Relaxed structures: InAs/Al0.625Ga0.375Sb on AlSb(001)

Each layer is strained to the substrate's lattice, and an alloy is one quasirandom cell.

A superlattice of the two layers (Al17As24Ga7In24Sb24), relaxed in r2SCAN:
96
Lattice="8.7186 0 0 0 8.7186 0 0 0 36.3698" pbc="T T T"
In 0.001 0 0.744
In 4.358 0 0.749
In 0.001 4.359 0.749
In 4.358 4.359 0.75
As 6.54 0 2.249
As 2.178 0 2.25
As 2.179 4.359 2.253
As 6.539 4.359 2.252
In 2.179 2.179 3.753
In 6.539 2.179 3.752
In 2.179 6.539 3.753
In 6.539 6.539 3.752
As 4.359 2.179 5.25
As 4.359 6.539 5.25
As 0 2.179 5.251
As 0 6.539 5.251
In 0 0 6.75
In 4.359 0 6.75
In 0 4.359 6.75
In 4.359 4.359 6.749
As 2.18 0 8.248
As 6.539 0 8.248
As 2.18 4.359 8.248
As 6.539 4.359 8.248
In 2.18 2.18 9.748
In 6.539 2.18 9.748
In 2.18 6.539 9.748
In 6.539 6.539 9.748
As 0 2.18 11.247
As 4.359 2.18 11.247
As 0 6.539 11.247
As 4.359 6.539 11.247
In 0 0 12.747
In 4.359 0 12.747
In 0 4.359 12.747
In 4.359 4.359 12.747
As 2.18 0 14.248
As 6.538 0 14.248
As 2.179 4.359 14.247
As 6.539 4.359 14.247
In 2.18 2.181 15.748
In 6.538 2.181 15.747
In 2.18 6.538 15.748
In 6.538 6.538 15.747
As 0 2.179 17.268
As 4.359 2.181 17.265
As 0 6.54 17.268
As 4.359 6.537 17.265
Al 0 0 18.548
Al 4.359 0 18.549
Al -0.001 4.359 18.543
Ga 4.359 4.359 18.565
Sb 2.18 0 20.082
Sb 6.539 0 20.08
Sb 2.18 4.359 20.079
Sb 6.537 4.359 20.077
Al 2.183 2.182 21.615
Al 6.535 2.182 21.612
Al 2.183 6.537 21.615
Al 6.535 6.537 21.612
Sb 8.716 2.189 23.146
Sb 8.716 6.529 23.146
Sb 4.362 2.179 23.156
Sb 4.362 6.539 23.156
Ga 4.365 0 24.679
Al 8.718 0 24.676
Ga 4.363 4.359 24.677
Ga 8.715 4.359 24.677
Sb 2.19 0 26.199
Sb 6.531 0 26.211
Sb 2.18 4.359 26.189
Sb 6.538 4.359 26.202
Al 2.184 2.184 27.725
Ga 6.534 2.184 27.726
Al 2.184 6.535 27.725
Ga 6.534 6.535 27.726
Sb 8.711 2.18 29.25
Sb 8.711 6.539 29.25
Sb 4.367 2.188 29.26
Sb 4.367 6.53 29.26
Al 4.366 0 30.791
Al 8.713 0 30.787
Ga 4.365 4.359 30.787
Al 8.712 4.359 30.784
Sb 2.18 0 32.32
Sb 6.54 0 32.331
Sb 2.187 4.359 32.313
Sb 6.532 4.359 32.323
Al 2.183 2.182 33.858
Al 6.536 2.182 33.863
Al 2.183 6.537 33.858
Al 6.536 6.537 33.863
Sb 0.001 2.182 35.376
Sb 4.358 2.18 35.382
Sb 0.001 6.537 35.376
Sb 4.358 6.539 35.382
